Relaxed structures from a DFT study of an adlayer of NH2 on Pt(111)

They can include metastable forms and reference structures, such as a clean host or a free molecule. Learned potentials proposed many of the starting structures, and made any amorphous part.

A slab (H36N18Pt76), relaxed in rev-vdW-DF2 with the first 38 atoms held:
130
Lattice="12.1874 0 0 -6.0937 10.5546 0 0 0 22.5" pbc="T T F"
Pt 0 0 6
Pt 4.811 0.555 6
Pt 9.622 1.111 6
Pt 2.245 1.667 6
Pt 7.056 2.222 6
Pt -0.321 2.777 6
Pt 4.49 3.333 6
Pt 9.301 3.889 6
Pt 1.924 4.444 6
Pt 6.735 5 6
Pt -0.641 5.555 6
Pt 4.169 6.111 6
Pt -3.207 6.666 6
Pt 1.604 7.222 6
Pt 6.414 7.777 6
Pt -0.962 8.333 6
Pt 3.849 8.888 6
Pt -3.528 9.444 6
Pt 1.283 9.999 6
Pt 3.207 0.37 8.283
Pt 8.018 0.926 8.283
Pt 0.641 1.481 8.283
Pt 5.452 2.037 8.283
Pt 10.263 2.592 8.283
Pt 2.886 3.148 8.283
Pt 7.697 3.703 8.283
Pt 0.321 4.259 8.283
Pt 5.132 4.814 8.283
Pt -2.245 5.37 8.283
Pt 2.566 5.925 8.283
Pt 7.377 6.481 8.283
Pt 0 7.036 8.283
Pt 4.811 7.592 8.283
Pt -2.566 8.147 8.283
Pt 2.245 8.703 8.283
Pt -5.132 9.258 8.283
Pt -0.321 9.814 8.283
Pt 4.49 10.369 8.283
Pt 1.544 0.239 10.476
Pt 6.467 0.767 10.52
Pt 11.17 1.24 10.514
Pt 3.868 1.976 10.492
Pt -1.26 4.04 10.517
Pt -1.631 6.846 10.524
Pt -4.15 7.873 10.452
Pt -1.954 9.627 10.457
Pt 1.382 3.045 10.563
Pt 6.134 3.567 10.649
Pt 5.802 6.241 10.646
Pt 3.189 7.408 10.602
Pt 5.458 9.026 10.599
Pt 2.851 10.138 10.575
Pt 8.363 5.159 10.728
Pt 1.018 5.755 10.662
Pt 0.63 8.453 10.662
Pt 8.703 2.464 10.771
Pt 3.554 4.755 10.958
Pt 4.72 0.563 12.632
Pt -0.287 2.739 12.632
Pt -3.633 9.493 12.568
Pt -0.785 5.545 12.662
Pt 6.804 7.43 12.734
Pt 2.323 1.65 12.803
Pt -1.266 8.402 12.841
Pt 4.048 8.52 12.81
Pt 6.997 2.131 12.924
Pt 0.962 9.927 12.914
Pt 5.955 10.528 12.877
Pt 9.372 0.657 12.953
Pt 4.574 3.223 12.971
Pt 4.729 5.902 13.236
Pt 9.439 3.23 13.318
Pt 1.739 4.343 13.264
Pt 8.68 5.742 13.287
Pt 1.105 7.182 13.386
N -0.139 1.466 14.242
N -4.354 8.509 14.202
N -1.774 5.895 14.325
N 2.734 8.092 14.256
N 5.179 9.298 14.349
N 3.151 5.289 14.367
H -1.81 6.89 14.602
H -3.523 8.134 14.701
H 2.443 8.944 14.748
N 2.436 1.117 14.825
H 11.203 1.329 14.816
H 0.729 1.511 14.806
H 5.656 8.504 14.801
H -4.922 9.085 14.829
H 2.205 0.12 14.888
H 2.605 5.957 14.942
N -1.772 8.584 14.884
N 9.503 0.609 15.045
N 6.881 2.065 14.962
N 4.451 2.925 15.021
H 3.523 4.591 15.019
H 3.142 7.479 14.967
N 0.833 9.932 14.993
H 4.618 9.901 14.994
H 3.424 1.176 15.104
H -2.005 9.57 15.05
H 5.864 1.968 15.194
H -0.738 3.382 15.247
N 1.06 3.83 15.159
Pt 7.483 3.922 15.23
N 5.354 6.489 15.152
H 0.557 8.971 15.194
H -0.017 10.462 15.217
H 8.681 0.057 15.346
H 7.437 1.29 15.32
H 3.478 2.913 15.335
N -1.786 3.514 15.253
H -1.863 4.564 15.281
N 8.04 5.855 15.262
H 9.29 1.552 15.381
H 7.227 6.492 15.352
N 0.889 6.667 15.388
H 1.615 3.013 15.454
H -0.024 6.205 15.492
H -0.971 8.387 15.489
H 4.963 3.638 15.563
H 5.515 5.614 15.682
H 4.558 6.909 15.651
H 1.308 4.618 15.773
H -3.38 6.138 15.883
H 0.883 7.486 16.008
H 9.954 3.096 16.073
N 6.395 4.183 16.931
H 6.34 3.292 17.439
H 6.907 4.815 17.558

A slab (H38N19Pt76), relaxed in rev-vdW-DF2 with the first 38 atoms held:
133
Lattice="12.1874 0 0 -6.0937 10.5546 0 0 0 22.5" pbc="T T F"
Pt 0 0 6
Pt 4.811 0.555 6
Pt 9.622 1.111 6
Pt 2.245 1.667 6
Pt 7.056 2.222 6
Pt -0.321 2.777 6
Pt 4.49 3.333 6
Pt 9.301 3.889 6
Pt 1.924 4.444 6
Pt 6.735 5 6
Pt -0.641 5.555 6
Pt 4.169 6.111 6
Pt -3.207 6.666 6
Pt 1.604 7.222 6
Pt 6.414 7.777 6
Pt -0.962 8.333 6
Pt 3.849 8.888 6
Pt -3.528 9.444 6
Pt 1.283 9.999 6
Pt 3.207 0.37 8.283
Pt 8.018 0.926 8.283
Pt 0.641 1.481 8.283
Pt 5.452 2.037 8.283
Pt 10.263 2.592 8.283
Pt 2.886 3.148 8.283
Pt 7.697 3.703 8.283
Pt 0.321 4.259 8.283
Pt 5.132 4.814 8.283
Pt -2.245 5.37 8.283
Pt 2.566 5.925 8.283
Pt 7.377 6.481 8.283
Pt 0 7.036 8.283
Pt 4.811 7.592 8.283
Pt -2.566 8.147 8.283
Pt 2.245 8.703 8.283
Pt -5.132 9.258 8.283
Pt -0.321 9.814 8.283
Pt 4.49 10.369 8.283
Pt 1.622 0.228 10.586
Pt 6.433 0.783 10.586
Pt 11.244 1.339 10.586
Pt 3.868 1.894 10.586
Pt 8.678 2.45 10.586
Pt 1.302 3.005 10.586
Pt 6.112 3.561 10.586
Pt -1.264 4.116 10.586
Pt 3.547 4.672 10.586
Pt 8.357 5.228 10.586
Pt 0.981 5.783 10.586
Pt 5.792 6.339 10.586
Pt -1.585 6.894 10.586
Pt 3.226 7.45 10.586
Pt -4.151 8.005 10.586
Pt 0.66 8.56 10.586
Pt 5.471 9.116 10.586
Pt -1.905 9.671 10.586
Pt 2.905 10.227 10.586
Pt 7.691 0.169 12.866
Pt 0.315 0.725 12.867
Pt 5.126 1.28 12.866
Pt 9.937 1.835 12.866
Pt 2.56 2.391 12.866
Pt 7.37 2.947 12.867
Pt -0.006 3.502 12.867
Pt 4.805 4.057 12.866
Pt -2.572 4.613 12.866
Pt 2.239 5.169 12.867
Pt 7.05 5.724 12.867
Pt -0.327 6.279 12.866
Pt 4.484 6.835 12.866
Pt -2.892 7.39 12.866
Pt 1.919 7.946 12.867
Pt 6.729 8.501 12.866
Pt -0.647 9.057 12.867
Pt 4.163 9.612 12.866
Pt -3.213 10.168 12.866
N 1.598 0.17 14.466
N 6.408 0.725 14.466
N 11.219 1.28 14.467
N 3.842 1.836 14.465
N 8.653 2.392 14.465
N 1.276 2.947 14.466
N 6.087 3.502 14.466
N -1.289 4.058 14.465
N 3.522 4.614 14.466
N 8.332 5.169 14.466
N 0.956 5.725 14.466
N 5.767 6.28 14.465
N -1.61 6.835 14.467
N 3.201 7.391 14.467
N -4.176 7.947 14.466
N 0.635 8.502 14.465
N 5.446 9.058 14.466
N -1.931 9.613 14.466
N 2.88 10.169 14.466
H 9.302 0.373 15.062
H 10.891 0.523 15.064
H 1.925 0.93 15.062
H 3.514 1.079 15.064
H 6.736 1.485 15.063
H 8.325 1.635 15.063
H -0.641 2.039 15.064
H 0.947 2.19 15.064
H 4.17 2.596 15.061
H 5.759 2.745 15.064
H 8.981 3.151 15.062
H -1.617 3.3 15.063
H 1.604 3.707 15.063
H 3.193 3.857 15.065
H 6.415 4.262 15.064
H 8.004 4.412 15.065
H -0.961 4.817 15.062
H 0.628 4.968 15.064
H 3.849 5.373 15.062
H 5.439 5.523 15.063
H 8.66 5.929 15.062
H -1.939 6.078 15.064
H 1.284 6.484 15.062
H 2.873 6.635 15.066
H 6.094 7.04 15.062
H 7.683 7.191 15.065
H -1.282 7.594 15.064
H 0.307 7.745 15.063
H 3.528 8.151 15.063
H 5.117 8.301 15.065
H -3.848 8.707 15.062
H -2.259 8.855 15.064
H 0.962 9.262 15.061
H 2.551 9.412 15.064
H 5.774 9.817 15.062
H -4.825 9.968 15.065
H -1.603 10.372 15.063
H -0.015 10.523 15.065
